Relaxed point defects in MgBa2H6 (P-3m1)

Each is one defect in a periodic cell, named by the atoms that it adds and removes. Nearby atoms may have rearranged, and its site needn't be the most stable one. Unless it was free, the lattice is the bulk crystal's, which may come from another functional.

Cs in place of one Ba atom (Ba23CsH72Mg12, charge +1), loosely relaxed in r2SCAN+rVV10:
108
Lattice="8.5316 4.9257 0 0 9.8514 0 0 0 18.3666" pbc="T T T"
Mg 2.964 4.939 0.762
Ba 2.806 11.357 1.038
Ba 8.419 11.465 0.997
H 0.023 1.555 1.068
H 4.366 3.799 1.097
H 1.416 4.058 1.145
H 2.717 6.723 1.123
H 1.466 8.916 1.119
H 4.211 8.965 1.144
H 7.083 9.014 1.065
H 5.671 11.516 1.112
H 7.068 13.859 1.142
Ba 5.84 6.61 1.173
Mg 0.027 9.757 2.096
Mg 5.67 9.858 2.1
H 3.689 5.316 3.114
H 0.013 8.152 3.237
H 1.417 10.445 3.242
H 4.287 10.657 3.229
H 6.962 10.719 3.246
H 7.184 5.523 3.263
H 5.583 8.318 3.265
Ba 2.909 8.2 3.408
Ba 5.712 13.124 3.394
Cs 0.083 3.249 3.464
H 1.282 5.848 3.462
H 0.782 6.435 3.599
Ba 0.049 0.043 5.697
H 4.363 2.531 5.728
H 5.723 4.856 5.749
H 1.551 7.417 5.742
H 4.244 7.4 5.748
H 2.914 9.77 5.736
Ba 5.772 9.821 5.687
H 7.096 12.362 5.727
H 1.491 2.504 5.913
H 0.095 4.911 5.918
Ba 2.9 4.934 5.877
H 7.198 7.407 5.919
Mg 0.066 3.29 6.945
Mg 2.902 8.219 6.862
Mg 5.747 13.135 6.855
H 0.06 1.71 8.035
H 4.385 4.066 7.967
Ba 0.03 6.577 8.048
H 2.897 6.641 7.965
H 1.542 8.998 7.961
H 4.261 8.993 7.963
H 7.231 8.997 8.043
Ba 2.899 11.463 8.047
H 5.742 11.566 7.952
H 7.102 13.917 7.961
H 1.419 4.069 8.066
Ba 5.77 6.584 8.053
Ba 2.889 8.191 10.341
Ba 5.726 13.125 10.342
H 2.896 3.197 10.422
Ba 0.044 3.269 10.372
H 1.407 5.773 10.418
H 4.359 5.759 10.417
H 7.088 5.766 10.419
H 0.04 8.134 10.428
H 5.729 8.121 10.424
H 1.536 10.682 10.414
H 4.258 10.684 10.426
H 7.211 10.704 10.413
Mg 5.72 6.545 11.503
Mg 0.041 6.553 11.502
Mg 2.889 11.472 11.503
H 1.535 2.4 12.627
Ba 2.888 4.907 12.637
H 0.04 4.989 12.624
H 5.716 4.978 12.62
H 1.392 7.327 12.629
H 4.363 7.321 12.623
H 7.062 7.317 12.649
H 2.881 9.911 12.63
H 4.235 12.254 12.631
H 7.219 12.251 12.633
Ba 0.034 9.829 12.662
Ba 5.722 9.825 12.661
Ba 5.745 6.556 14.913
Ba 2.865 11.419 14.919
Ba 8.523 11.478 14.917
H 0.019 1.519 15.089
H 1.504 4.104 15.087
H 4.235 4.124 15.127
H 2.889 6.459 15.125
H 1.353 9.043 15.075
H 4.367 9.036 15.07
H 7.049 9.033 15.084
H 5.702 11.356 15.078
H 7.209 13.972 15.067
Mg 2.85 4.88 16.155
Mg 0.007 9.813 16.243
Mg 5.698 9.803 16.243
H 7.184 10.665 17.149
H 7.041 5.729 17.187
H 0.005 8.098 17.167
H 5.677 8.087 17.186
Ba 8.522 8.156 17.244
H 1.495 10.668 17.168
H 4.213 10.662 17.183
Ba 5.719 13.076 17.249
Ba 2.854 8.192 17.25
H 2.84 3.33 17.355
H 1.512 5.659 17.352
H 4.144 5.629 17.514

Cs in place of one Ba atom (Ba23CsH72Mg12, charge +3), loosely relaxed in r2SCAN+rVV10:
108
Lattice="8.5316 4.9257 0 0 9.8514 0 0 0 18.3666" pbc="T T T"
Mg 0.113 9.873 0.757
Ba 0.014 6.419 1.033
Ba 5.595 6.606 1.009
H 2.869 6.601 1.145
H 8.343 6.742 1.098
H 1.503 8.695 1.111
Ba 2.962 11.527 1.088
H 1.412 4.042 1.169
H 4.345 4.054 1.186
H 4.241 8.989 1.17
H 7.168 8.98 1.158
H 5.714 11.536 1.189
H 7.132 13.919 1.419
Mg 2.865 4.94 2.101
Mg 5.728 9.815 2.112
H 1.139 10.474 2.839
H 2.866 3.376 3.272
H 1.495 5.715 3.259
H 4.206 5.699 3.278
H 5.709 8.218 3.276
H 4.376 10.593 3.275
H 7.053 10.637 3.273
Ba 0.107 3.275 3.408
Ba 2.862 8.246 3.403
H 6.885 5.843 3.475
Ba 5.552 13.032 3.471
H 6.467 6.484 3.625
Cs 0.036 9.833 5.615
Ba 2.842 4.937 5.705
H 1.625 7.336 5.744
Ba 5.719 9.819 5.71
H 1.429 2.662 5.767
H 5.543 4.78 5.786
H 0.023 4.919 5.776
H 4.309 7.364 5.806
H 7.176 7.56 5.76
H 3.02 9.708 5.761
H 6.928 12.219 5.753
H 4.278 12.288 5.78
Mg 0.035 3.341 6.88
Mg 2.924 8.167 6.887
Mg 5.647 13.075 6.893
H 0.013 1.833 8.048
H 4.256 3.94 8.006
H 1.39 4.131 7.981
Ba 5.768 6.521 8.022
Ba 0.03 6.597 8.022
H 2.918 6.597 7.991
H 4.278 8.936 8.003
H 7.239 9.095 7.992
Ba 2.826 11.44 8.009
H 5.64 11.5 7.987
H 1.628 8.907 8.085
H 6.941 13.84 8.059
H 2.892 3.177 10.406
Ba 0.047 3.301 10.357
H 1.382 5.735 10.389
H 4.394 5.741 10.384
H 7.107 5.739 10.355
H 0.041 8.109 10.398
H 5.751 8.089 10.382
Ba 2.922 8.155 10.357
H 1.518 10.675 10.402
H 4.251 10.704 10.397
H 7.216 10.674 10.406
Ba 5.688 13.07 10.373
Mg 0.04 6.541 11.494
Mg 5.752 6.52 11.481
Mg 2.875 11.456 11.495
H 1.537 2.407 12.616
H 0.041 4.978 12.619
H 5.746 4.958 12.597
H 1.398 7.31 12.611
H 4.393 7.306 12.59
H 7.1 7.299 12.603
H 2.886 9.891 12.606
H 4.222 12.232 12.63
H 7.209 12.226 12.613
Ba 2.885 4.887 12.7
Ba 0.049 9.808 12.676
Ba 5.732 9.82 12.692
Ba 0.024 6.496 14.932
Ba 5.691 6.533 14.928
Ba 2.905 11.487 14.936
H 0.04 1.524 15.129
H 1.534 4.114 15.07
H 4.215 4.105 15.087
H 2.878 6.431 15.075
H 1.377 9.033 15.129
H 4.375 9.042 15.064
H 7.05 9.051 15.07
H 5.713 11.373 15.088
H 7.193 13.946 15.112
Mg 2.864 4.883 16.246
Mg 0.005 9.804 16.175
Mg 5.702 9.816 16.242
H 2.845 3.175 17.19
Ba 0.018 3.283 17.245
H 1.382 5.75 17.181
H 4.348 5.733 17.177
Ba 2.886 8.147 17.243
H 5.709 8.103 17.163
H 4.21 10.653 17.188
H 7.178 10.676 17.187
Ba 5.674 13.085 17.252
H 7.195 5.629 17.398
H 8.497 13.215 17.43
H 1.301 10.552 17.506

Cs in place of one Ba atom (Ba23CsH72Mg12, charge +2, atomic moments summing to 0.5 μB), loosely relaxed in r2SCAN+rVV10:
108
Lattice="8.5316 4.9257 0 0 9.8514 0 0 0 18.3666" pbc="T T T"
Ba 0.005 6.418 1.004
Ba 5.596 6.606 0.988
Mg 0.212 9.921 1.02
H 2.882 6.584 1.145
H 8.23 6.771 1.12
H 1.493 8.585 1.12
Ba 3.027 11.569 1.077
H 1.423 4.031 1.165
H 4.359 4.064 1.182
H 4.236 9.007 1.168
H 7.152 8.995 1.152
H 5.726 11.542 1.186
H 7.183 13.921 1.464
Mg 2.872 4.94 2.112
Mg 5.729 9.819 2.125
H 1.157 10.474 2.754
H 2.877 3.374 3.272
H 1.497 5.714 3.253
H 4.227 5.702 3.276
H 5.695 8.226 3.271
H 4.377 10.604 3.278
H 7.067 10.633 3.273
Ba 0.085 3.296 3.41
H 6.995 5.829 3.355
Ba 2.889 8.221 3.408
Ba 5.565 13.037 3.498
H 6.473 6.322 3.681
Cs 0.048 9.813 5.61
H 1.421 2.637 5.743
Ba 2.852 4.92 5.741
H 1.631 7.319 5.735
H 7.178 7.539 5.727
Ba 5.723 9.815 5.74
H 6.941 12.226 5.748
H 5.559 4.775 5.768
H 0.025 4.895 5.763
H 4.299 7.359 5.785
H 3.022 9.7 5.752
H 4.297 12.291 5.78
Mg 0.031 3.315 6.869
Mg 2.922 8.159 6.881
Mg 5.661 13.078 6.899
H 0.018 1.81 8.038
H 4.282 3.972 8
H 1.381 4.108 7.975
Ba 5.768 6.51 8.019
Ba 0.025 6.59 8.021
H 2.918 6.593 7.986
H 4.277 8.931 7.991
H 7.219 9.05 7.974
Ba 2.828 11.444 8.013
H 5.653 11.505 7.99
H 1.617 8.903 8.061
H 6.963 13.836 8.058
Ba 0.043 3.302 10.343
Ba 2.91 8.169 10.348
H 2.879 3.183 10.401
H 7.103 5.749 10.382
H 1.388 5.76 10.396
H 4.382 5.751 10.391
H 0.038 8.125 10.404
H 5.744 8.099 10.388
H 1.506 10.677 10.402
H 4.237 10.693 10.396
H 7.21 10.689 10.403
Ba 5.686 13.08 10.361
Mg 5.74 6.531 11.485
Mg 0.034 6.553 11.493
Mg 2.866 11.461 11.487
H 1.523 2.402 12.613
H 0.036 4.99 12.615
H 5.734 4.971 12.605
H 1.386 7.327 12.62
H 4.385 7.317 12.599
H 7.085 7.313 12.613
H 2.873 9.9 12.608
H 4.209 12.237 12.631
H 7.207 12.245 12.616
Ba 2.876 4.896 12.675
Ba 0.043 9.823 12.67
Ba 5.726 9.829 12.672
Ba 0.024 6.508 14.929
Ba 5.692 6.546 14.928
Ba 2.907 11.489 14.908
H 1.527 4.115 15.067
H 4.215 4.111 15.084
H 2.868 6.441 15.075
H 4.366 9.051 15.06
H 7.047 9.051 15.072
H 5.71 11.384 15.087
H 7.208 13.965 15.099
H 0.067 1.533 15.177
H 1.393 9.072 15.177
Mg 2.858 4.885 16.235
Mg 5.695 9.821 16.232
Mg 8.527 14.733 16.231
H 2.842 3.176 17.18
H 1.38 5.739 17.179
H 4.335 5.736 17.17
Ba 2.878 8.146 17.245
H 5.692 8.116 17.163
H 4.206 10.663 17.182
H 7.168 10.675 17.179
Ba 5.688 13.099 17.223
Ba 0.002 3.281 17.25
H 7.12 5.66 17.33
H 8.487 13.139 17.357
H 1.259 10.538 17.636

Cs in place of one Ba atom (Ba23CsH72Mg12, atomic moments summing to 0.2 μB), loosely relaxed in r2SCAN+rVV10:
108
Lattice="8.5316 4.9257 0 0 9.8514 0 0 0 18.3666" pbc="T T T"
Ba 2.83 1.674 1.098
Ba 0.035 6.51 1.099
Ba 5.786 6.601 1.096
H 4.36 4.088 1.182
H 2.897 6.626 1.176
H 1.515 8.988 1.198
H 4.24 9.006 1.203
H 5.716 11.561 1.209
H 7.098 13.907 1.209
H 0.043 1.658 1.278
H 1.457 4.103 1.268
H 7.158 9.027 1.273
Mg 2.911 4.941 2.157
Mg 0.038 9.822 2.151
Mg 5.7 9.869 2.154
H 2.91 3.393 3.334
H 1.569 5.72 3.331
H 4.252 5.721 3.303
H 7.232 5.672 3.339
H 0.041 8.274 3.308
H 5.702 8.321 3.337
H 1.383 10.599 3.33
H 4.363 10.642 3.315
H 7.048 10.645 3.331
Ba 0.039 3.279 3.43
Ba 2.884 8.213 3.425
Ba 5.727 13.14 3.421
Ba 2.89 4.936 5.687
Ba 0.041 9.853 5.69
Ba 5.724 9.859 5.692
H 1.398 2.504 5.777
H 0.04 4.858 5.777
H 5.726 4.859 5.783
H 1.523 7.43 5.786
H 4.243 7.43 5.781
H 7.21 7.429 5.781
H 2.885 9.786 5.78
H 4.368 12.356 5.788
H 7.086 12.358 5.779
Mg 0.039 3.29 6.879
Mg 2.885 8.218 6.883
Mg 5.73 13.142 6.886
H 0.039 1.726 7.985
H 1.398 4.074 7.977
H 4.376 4.075 7.991
Ba 0.041 6.573 8.016
Ba 5.727 6.575 8.012
H 2.885 6.655 7.988
H 1.53 9.001 7.988
H 4.24 9.002 7.984
H 7.217 8.999 7.985
Ba 2.885 11.504 8.019
H 5.73 11.578 7.99
H 7.086 13.926 7.985
Ba 0.035 3.286 10.331
Ba 2.878 8.243 10.34
Ba 5.728 13.136 10.336
H 2.879 3.224 10.386
H 1.388 5.789 10.385
H 4.373 5.795 10.407
H 7.085 5.793 10.397
H 0.025 8.135 10.388
H 5.731 8.149 10.386
H 1.516 10.722 10.402
H 4.224 10.722 10.385
H 7.211 10.702 10.418
Mg 2.876 1.663 11.496
Mg 0.041 6.574 11.492
Mg 5.738 6.593 11.494
H 1.525 2.451 12.607
H 0.066 4.996 12.637
Ba 2.928 4.964 12.589
H 5.722 5.028 12.617
H 1.392 7.353 12.6
H 4.376 7.371 12.602
H 7.099 7.379 12.598
H 2.878 9.932 12.592
H 4.243 12.289 12.597
H 7.213 12.279 12.604
Ba 0.036 9.853 12.679
Ba 5.698 9.878 12.674
H 0.734 4.153 14.119
H 1.242 4.068 14.718
H 0.046 1.441 14.984
H 2.871 6.303 15.006
Ba 5.781 6.646 14.966
H 6.971 9.156 14.974
Ba 2.867 11.374 14.968
Ba 8.483 11.589 14.978
H 1.336 9.016 15.066
H 4.348 9.107 15.067
H 5.65 11.434 15.079
H 7.202 13.967 15.075
Mg 0.017 9.839 16.271
Mg 5.708 9.872 16.269
Mg 2.97 4.989 16.404
H 3.01 3.233 17.101
H 1.464 5.832 17.125
H 7.03 5.656 17.189
H 4.448 5.782 17.174
H 0.027 8.141 17.212
H 5.581 8.171 17.177
H 1.56 10.57 17.176
H 4.224 10.689 17.215
H 7.121 10.818 17.179
Cs 0.029 3.272 17.309
Ba 2.868 8.245 17.321
Ba 5.751 13.11 17.358

Cs in place of one Ba atom (Ba55CsH168Mg28, charge -1), relaxed in r2SCAN+rVV10:
252
Lattice="-11.3754 -9.8514 0 -14.2193 4.9257 0 0 0 -18.3666" pbc="T T T"
Ba -14.223 -8.205 -17.293
H -11.373 -8.14 -17.263
Ba -22.744 -3.281 -17.293
Ba -17.062 -3.284 -17.269
Ba -11.375 -3.29 -17.262
Ba -5.68 -3.282 -17.262
H -1.479 -0.857 -17.263
Ba -14.218 1.635 -17.293
Ba -8.535 1.647 -17.262
H -12.736 4.07 -17.263
H -21.375 -5.779 -17.196
H -18.434 -5.777 -17.196
H -15.69 -5.769 -17.199
H -12.744 -5.773 -17.196
H -10.004 -5.775 -17.197
H -7.057 -5.773 -17.198
H -19.897 -3.229 -17.198
H -14.215 -3.226 -17.196
H -8.532 -3.226 -17.194
H -15.595 -0.855 -17.198
H -12.843 -0.853 -17.198
H -7.155 -0.853 -17.195
H -4.214 -0.853 -17.196
H -18.534 -0.85 -17.197
H -9.901 -0.847 -17.194
H -17.064 1.699 -17.196
H -11.37 1.701 -17.196
H -5.688 1.699 -17.197
Mg -8.534 -4.93 -16.251
Mg -11.375 0.005 -16.251
Mg -5.681 -0.001 -16.251
Mg 0.002 0 -16.333
Mg -19.908 -4.93 -16.249
Mg -14.213 -4.926 -16.249
Mg -17.063 0.004 -16.249
H -12.754 -9.055 -15.243
H -24.213 -4.129 -15.242
H -14.217 3.332 -15.243
H -19.904 -6.477 -15.083
H -14.225 -6.473 -15.087
H -8.522 -6.475 -15.087
H -18.56 -4.155 -15.088
H -9.871 -4.153 -15.084
H -7.191 -4.15 -15.087
H -21.241 -4.146 -15.087
H -15.557 -4.147 -15.088
H -12.875 -4.149 -15.083
H -17.066 -1.551 -15.087
H -11.372 -1.548 -15.086
H -5.685 -1.548 -15.084
H -18.405 0.774 -15.084
H -15.718 0.766 -15.087
H -12.719 0.768 -15.086
H -10.033 0.775 -15.084
H -7.027 0.771 -15.086
H -4.348 0.781 -15.087
Ba -17.051 -6.57 -14.94
Ba -11.375 -6.627 -14.924
Ba -19.912 -1.65 -14.94
Ba -14.22 -1.633 -14.94
Ba -8.53 -1.643 -14.941
Ba -2.79 -1.615 -14.924
Ba -11.424 3.314 -14.924
Ba -19.898 -4.948 -12.679
Ba -14.203 -4.909 -12.679
Ba -8.544 -4.919 -12.678
Ba -17.084 0.003 -12.679
Ba -11.361 0.007 -12.677
Ba -5.685 -0.016 -12.677
Cs -14.217 4.925 -12.693
H -18.4 -7.356 -12.602
H -15.694 -7.351 -12.616
H -12.781 -7.196 -12.579
H -9.97 -7.198 -12.579
H -22.589 -5.038 -12.578
H -17.041 -5.003 -12.602
H -11.374 -4.937 -12.59
H -4.255 -2.459 -12.59
H -21.268 -2.436 -12.615
H -18.56 -2.443 -12.603
H -15.585 -2.408 -12.602
H -12.867 -2.408 -12.602
H -9.882 -2.426 -12.602
H -7.177 -2.422 -12.603
H -19.919 -0.09 -12.602
H -14.224 -0.067 -12.615
H -8.532 -0.08 -12.602
H -2.999 -0.113 -12.579
H -15.816 2.378 -12.579
H -12.621 2.381 -12.578
H -9.961 2.467 -12.589
Mg -17.038 -6.574 -11.495
Mg -11.375 -6.511 -11.478
Mg -19.922 -1.661 -11.495
Mg -2.893 -1.673 -11.477
Mg -14.225 -1.62 -11.495
Mg -8.53 -1.643 -11.491
Mg -11.323 3.254 -11.477
Ba -14.173 -8.236 -10.383
H -21.33 -5.823 -10.372
H -18.393 -5.791 -10.39
H -15.689 -5.782 -10.393
H -7.056 -5.801 -10.392
H -12.729 -5.713 -10.373
H -10.02 -5.716 -10.373
Ba -22.794 -3.312 -10.383
Ba -17.062 -3.285 -10.356
H -19.911 -3.225 -10.393
H -14.226 -3.185 -10.39
H -8.535 -3.205 -10.385
H -18.566 -0.879 -10.39
H -9.879 -0.859 -10.384
H -7.175 -0.866 -10.385
H -4.258 -0.897 -10.372
H -15.585 -0.848 -10.392
H -12.868 -0.84 -10.392
H -17.126 1.681 -10.372
Ba -14.219 1.692 -10.383
H -11.312 1.683 -10.372
H -5.667 1.712 -10.393
H -11.376 -8.008 -10.294
Ba -11.377 -3.256 -10.341
Ba -5.71 -3.302 -10.341
H -1.596 -0.924 -10.294
Ba -8.504 1.629 -10.34
H -12.619 4.002 -10.293
H -12.855 -8.997 -7.96
H -19.888 -6.646 -7.951
Ba -17.046 -6.576 -8.03
H -14.217 -6.638 -7.963
Ba -11.374 -6.55 -8.029
H -8.532 -6.639 -7.962
H -24.115 -4.073 -7.96
H -21.389 -4.071 -7.963
H -18.42 -4.07 -7.964
H -15.704 -4.067 -7.964
H -12.739 -4.051 -7.951
Ba -19.921 -1.653 -8.03
H -17.064 -1.716 -7.964
Ba -2.859 -1.651 -8.029
Ba -14.22 -1.625 -8.03
Ba -8.531 -1.643 -8.018
H -18.561 0.843 -7.951
H -15.581 0.856 -7.962
H -12.858 0.857 -7.962
H -4.203 0.855 -7.962
H -14.219 3.217 -7.959
Ba -11.359 3.273 -8.028
H -10.017 -4.052 -7.948
H -7.058 -4.077 -7.949
H -11.375 -1.701 -7.949
H -5.701 -1.724 -7.947
H -9.875 0.848 -7.947
H -7.16 0.85 -7.949
Mg -14.214 -8.212 -6.876
Mg -22.754 -3.287 -6.877
Mg -17.062 -3.284 -6.869
Mg -11.379 -3.273 -6.858
Mg -5.695 -3.294 -6.857
Mg -14.219 1.646 -6.876
Mg -8.518 1.639 -6.857
H -15.572 -7.426 -5.76
H -12.866 -7.423 -5.755
H -9.883 -7.425 -5.754
H -17.06 -4.85 -5.755
H -22.745 -4.849 -5.755
H -21.394 -2.504 -5.761
H -18.419 -2.504 -5.755
H -15.707 -2.499 -5.755
H -14.22 0.076 -5.76
H -2.847 0.077 -5.754
H -15.576 2.419 -5.754
H -12.861 2.42 -5.754
Ba -19.904 -4.931 -5.679
Ba -14.215 -4.923 -5.679
Ba -8.537 -4.931 -5.674
H -5.695 -4.859 -5.745
H -11.377 -4.834 -5.739
H -12.733 -2.49 -5.744
H -10.019 -2.493 -5.746
H -7.05 -2.507 -5.745
H -4.344 -2.512 -5.739
Ba -17.067 0 -5.679
Ba -11.374 0.007 -5.673
Ba -5.68 -0.004 -5.673
Ba 0.001 -0.001 -5.694
H -8.522 0.071 -5.745
H -9.871 2.418 -5.738
H -7.163 2.421 -5.745
Ba -14.215 -8.212 -3.416
Ba -22.754 -3.286 -3.416
Ba -17.063 -3.284 -3.412
Ba -11.375 -3.282 -3.406
Ba -5.688 -3.285 -3.405
Ba -14.219 1.646 -3.415
Ba -8.53 1.641 -3.405
H -11.375 -8.304 -3.293
H -21.24 -5.698 -3.285
H -18.564 -5.698 -3.278
H -15.56 -5.696 -3.282
H -12.883 -5.695 -3.285
H -9.868 -5.695 -3.283
H -7.191 -5.697 -3.28
H -19.902 -3.379 -3.282
H -14.221 -3.377 -3.279
H -8.531 -3.378 -3.277
H -18.403 -0.777 -3.278
H -15.725 -0.777 -3.282
H -12.713 -0.775 -3.28
H -10.034 -0.774 -3.276
H -7.028 -0.774 -3.277
H -4.352 -0.774 -3.283
H -1.34 -0.774 -3.293
H -17.064 1.541 -3.285
H -11.372 1.543 -3.283
H -5.688 1.546 -3.28
H -12.878 4.152 -3.293
Mg -19.905 -4.926 -2.109
Mg -14.219 -4.925 -2.109
Mg -8.531 -4.925 -2.107
Mg -17.063 -0.001 -2.109
Mg -11.374 0 -2.107
Mg -5.687 -0.001 -2.107
Mg 0.001 0 -2.122
H -12.849 -9 -1.19
H -19.904 -6.625 -1.168
H -14.222 -6.623 -1.178
H -8.531 -6.624 -1.177
H -24.119 -4.074 -1.19
H -21.375 -4.075 -1.178
H -18.433 -4.075 -1.169
H -15.692 -4.075 -1.169
H -12.749 -4.073 -1.168
H -10.002 -4.073 -1.167
H -7.06 -4.075 -1.165
H -17.064 -1.702 -1.169
H -11.375 -1.7 -1.165
H -5.69 -1.701 -1.167
H -18.535 0.846 -1.168
H -15.592 0.847 -1.177
H -12.845 0.849 -1.176
H -9.901 0.849 -1.166
H -7.159 0.849 -1.165
H -4.217 0.85 -1.176
H -14.22 3.222 -1.19
Ba -17.061 -6.571 -1.079
Ba -11.375 -6.566 -1.086
Ba -19.91 -1.642 -1.079
Ba -14.217 -1.639 -1.079
Ba -8.531 -1.642 -1.076
Ba -2.844 -1.643 -1.086
Ba -11.374 3.283 -1.086
